Relaxed surfaces of CdMgSiS4 (I-4)

Miller indices refer to the conventional cell with roughly a = 5.9 Å, c = 9.5 Å. A slab's termination, or an adsorbate's site, needn't be the most stable one. Unless it was free, the lattice is the bulk crystal's, which may come from another functional.

A (101) slab (3 Cd, 3 Mg, 12 S and 3 Si atoms), relaxed in r2SCAN+rVV10 with the first 7 atoms held:
21
Lattice="5.9001 0 0 -2.95 5.5948 0 0 0 27.7311" pbc="T T F"
S 1.275 4.333 12.203
Cd 2.95 2.484 12.644
S 1.6 0.463 13.361
Si 0 4.503 13.897
S -1.275 2.91 14.497
Mg 0 0.928 15.15
S 1.35 4.713 15.528
S 4.063 1.854 7.064
Cd 5.58 0.329 8.202
S 1.544 3.651 8.343
Si 2.942 2.109 8.793
S 1.721 0.493 9.528
Mg -0.023 4.053 10.149
S 4.268 2.273 10.482
S 1.243 1.118 17.291
Cd -0.118 4.797 17.617
S -1.41 2.689 18.183
Si -0.114 1.17 18.989
Mg 2.424 2.855 19.342
S 1.559 5.124 19.454
S 0.997 1.541 20.682

A (100) slab (4 Cd, 4 Mg, 16 S and 4 Si atoms), relaxed in r2SCAN+rVV10:
28
Lattice="5.9001 0 0 0 9.5077 0 0 0 25.9294" pbc="T T F"
S 1.113 5.873 7.076
S 4.76 8.439 7.152
Si 0.015 7.16 8.282
Cd 2.628 5.219 8.839
Mg 3.386 8.856 9.001
S 4.624 6.234 9.829
S 1.306 8.053 9.814
S 4.218 1.331 10.156
S 1.566 3.387 10.225
Mg 5.837 4.791 11.433
Cd 0.07 0.029 11.466
Si 2.942 2.38 11.512
S 4.267 3.478 12.753
S 1.701 1.326 12.873
S 1.249 6.08 13.056
S 4.583 8.232 13.177
Si 0.008 7.134 14.418
Mg 3.013 0.037 14.496
Cd 2.88 4.782 14.463
S 1.384 8.141 15.705
S 4.632 6.085 15.774
S 4.226 1.48 16.101
S 1.644 3.299 16.115
Mg 5.464 4.102 16.928
Cd 0.322 0.465 17.09
Si 2.935 2.406 17.647
S 4.09 3.685 18.778
S 1.838 1.119 18.853

A (301) slab (6 Cd, 6 Mg, 24 S and 6 Si atoms), relaxed in r2SCAN+rVV10 with the first 16 atoms held:
42
Lattice="5.9001 0 0 -2.95 14.5634 0 0 0 27.0005" pbc="T T F"
S 1.6 12.913 11.535
S 1.675 1.038 11.759
S 4.3 3.085 12.107
Cd 0 9.311 12.092
Si 2.95 11.638 12.574
S 1.275 5.643 12.968
Mg 0 13.966 13.055
S -1.35 7.66 13.461
S 1.675 10.349 13.685
Cd 2.95 4.058 14.018
S -1.6 12.396 14.033
Si 0 6.385 14.5
S 4.225 0.39 14.894
Mg 2.95 8.713 14.981
S 1.6 2.407 15.387
S 4.625 5.096 15.611
S 1.087 6.686 7.017
S -1.153 9.187 7.632
Si -0.006 7.692 8.466
Cd 2.582 5.661 8.613
S 4.005 1.561 9.024
Mg 3.374 9.126 9.528
S 1.494 3.667 9.675
S 4.575 6.484 9.786
S 1.271 8.226 10.164
Cd 5.544 0.466 10.542
Si 2.91 2.371 10.599
S -1.696 10.867 11.031
Mg -0.116 4.785 11.137
Cd 2.832 13.257 15.934
S 1.345 7.141 15.96
Si 2.912 1.092 16.483
Mg -0.415 2.982 16.458
S -1.754 9.769 16.872
S 1.569 11.549 17.32
S -1.374 14.321 17.478
Cd 0.26 8.665 17.681
S 4.055 1.938 17.989
Mg -0.441 12.28 18.361
Si 2.899 10.352 18.594
S 1.804 8.85 19.525
S -1.836 11.341 19.982

A (121) slab (5 Cd, 5 Mg, 20 S and 5 Si atoms), relaxed in r2SCAN+rVV10 with the first 12 atoms held:
35
Lattice="6.3249 0 0 1.9307 10.2907 0 0 0 26.6968" pbc="T T F"
S 5.1 6.746 11.408
Mg 2.752 6.249 11.879
S 2.415 0.342 12.275
Si 2.341 9.961 12.515
S 2.417 4.138 13.067
Cd 6.325 3.383 13.151
S 1.897 8.039 13.31
S 5.921 1.013 13.95
Mg 3.573 0.516 14.422
S 5.167 4.899 14.817
Si 3.162 4.228 15.057
S 5.169 8.696 15.61
S 5.027 1.307 7.182
Si 3.2 0.83 7.87
S 5.243 5.478 7.945
S 1.862 2.428 8.002
S 4.374 9.3 8.279
Cd 3.144 4.456 8.566
Mg 6.226 1.678 9.274
S 1.637 6.073 9.755
Si 5.926 5.438 9.91
S 7.867 9.914 10.548
Cd 5.467 9.073 10.568
S 5.464 3.498 10.738
Cd 2.748 7.929 15.736
S 2.924 2.27 15.94
S 2.311 5.541 16.474
Mg 6.248 5.157 17.083
S 7.939 9.454 17.433
Mg 1.18 1.151 17.501
Si 5.878 8.791 17.625
Cd 4.439 1.841 18.126
S 6.424 3.094 18.393
S 5.636 6.98 18.559
S 2.954 0.029 18.824
